Relaxed structures from a DFT study of the reaction H* + H* → H2(g) (recombinative desorption) at the two atoms of one dimer (Ge-H and Si-H) on H-covered Ge(001)-2×1

They can include metastable forms and reference structures, such as a clean host or a free molecule. Learned potentials proposed many of the starting structures, and made any amorphous part.

A slab (Ge111H48Si), relaxed in r2SCAN+rVV10 with the first 64 atoms held:
160
Lattice="16.001 0 0 0 16.001 0 0 0 25" pbc="T T F"
H 2 0.829 6
H 6 0.829 6
H 10.001 0.829 6
H 14.001 0.829 6
H 2 3.171 6
H 6 3.171 6
H 10.001 3.171 6
H 14.001 3.171 6
H 2 4.829 6
H 6 4.829 6
H 10.001 4.829 6
H 14.001 4.829 6
H 2 7.171 6
H 6 7.171 6
H 10.001 7.171 6
H 14.001 7.171 6
H 2 8.83 6
H 6 8.83 6
H 10.001 8.83 6
H 14.001 8.83 6
H 2 11.172 6
H 6 11.172 6
H 10.001 11.172 6
H 14.001 11.172 6
H 2 12.83 6
H 6 12.83 6
H 10.001 12.83 6
H 14.001 12.83 6
H 2 15.172 6
H 6 15.172 6
H 10.001 15.172 6
H 14.001 15.172 6
Ge 2 2 7
Ge 6 2 7
Ge 10.001 2 7
Ge 14.001 2 7
Ge 2 6 7
Ge 6 6 7
Ge 10.001 6 7
Ge 14.001 6 7
Ge 2 10.001 7
Ge 6 10.001 7
Ge 10.001 10.001 7
Ge 14.001 10.001 7
Ge 2 14.001 7
Ge 6 14.001 7
Ge 10.001 14.001 7
Ge 14.001 14.001 7
Ge 0 2 8.414
Ge 4 2 8.414
Ge 8.001 2 8.414
Ge 12.001 2 8.414
Ge 0 6 8.414
Ge 4 6 8.414
Ge 8.001 6 8.414
Ge 12.001 6 8.414
Ge 0 10.001 8.414
Ge 4 10.001 8.414
Ge 8.001 10.001 8.414
Ge 12.001 10.001 8.414
Ge 0 14.001 8.414
Ge 4 14.001 8.414
Ge 8.001 14.001 8.414
Ge 12.001 14.001 8.414
Ge 4.032 0 9.823
Ge 7.97 0 9.823
Ge 12.032 0 9.823
Ge 15.969 0 9.823
Ge 4.032 4 9.823
Ge 7.969 4.001 9.823
Ge 12.033 4 9.821
Ge 15.969 4.001 9.823
Ge 4.03 8 9.822
Ge 7.966 8.001 9.82
Ge 12.032 8 9.821
Ge 15.97 8.001 9.821
Ge 4.032 12 9.823
Ge 7.969 12.001 9.823
Ge 12.033 12.001 9.821
Ge 15.969 12 9.823
Ge 2 0 11.149
Ge 2 4 11.149
Ge 10.002 3.999 11.147
Ge 1.999 8 11.149
Ge 9.998 8.001 11.143
Ge 2 12.001 11.149
Ge 10.003 12.002 11.147
Ge 10.001 0 11.151
Ge 6.001 0 11.321
Ge 14 0 11.321
Ge 6.001 4.001 11.322
Ge 14 4.002 11.322
Ge 5.999 8.001 11.319
Ge 14.002 8 11.318
Ge 6.001 12 11.322
Ge 14 11.999 11.322
Ge 2 2 12.512
Ge 10.001 2.001 12.514
Ge 1.998 6 12.512
Ge 9.999 6.001 12.506
Ge 1.999 10 12.512
Ge 9.999 10 12.506
Ge 2 14.001 12.512
Ge 10.001 14 12.513
Ge 6.001 2 12.783
Ge 14 2.001 12.783
Ge 6 6.003 12.784
Ge 13.996 6.003 12.783
Ge 6 9.998 12.784
Ge 13.996 9.998 12.783
Ge 6.001 14.001 12.783
Ge 14 14 12.783
Ge 0.118 2 14.071
Ge 3.882 2 14.072
Ge 8.119 2.002 14.073
Ge 11.883 2.006 14.074
Ge 0.115 6.001 14.071
Ge 3.88 6.001 14.072
Ge 8.122 6.005 14.069
Ge 11.876 6.027 14.073
Ge 0.115 10 14.071
Ge 3.881 10 14.072
Ge 8.122 9.997 14.069
Ge 11.876 9.975 14.073
Ge 0.118 14.001 14.071
Ge 3.882 14 14.072
Ge 8.119 14 14.073
Ge 11.883 13.994 14.074
Ge 0.752 0 15.332
Ge 3.247 0 15.333
Ge 8.754 0 15.332
Ge 11.25 0 15.333
Ge 0.751 4.001 15.332
Ge 3.246 4 15.332
Ge 8.753 4.005 15.33
Ge 11.248 4.015 15.329
Ge 0.751 8 15.332
Ge 3.245 8 15.333
Ge 8.795 8.001 15.322
Si 11.245 8.001 15.292
Ge 0.751 12 15.332
Ge 3.247 12 15.333
Ge 8.753 11.997 15.33
Ge 11.248 11.986 15.33
H 11.765 8.001 16.691
H 0.216 -0.001 16.774
H 3.783 0.001 16.775
H 8.219 0 16.775
H 11.784 0 16.776
H 0.216 3.999 16.774
H 3.782 4.001 16.775
H 8.219 4.006 16.773
H 11.783 4.015 16.772
H 0.214 8 16.774
H 3.781 8.001 16.776
H 8.27 8 16.768
H 0.216 12 16.774
H 3.782 12.001 16.775
H 8.218 11.994 16.773
H 11.783 11.988 16.772
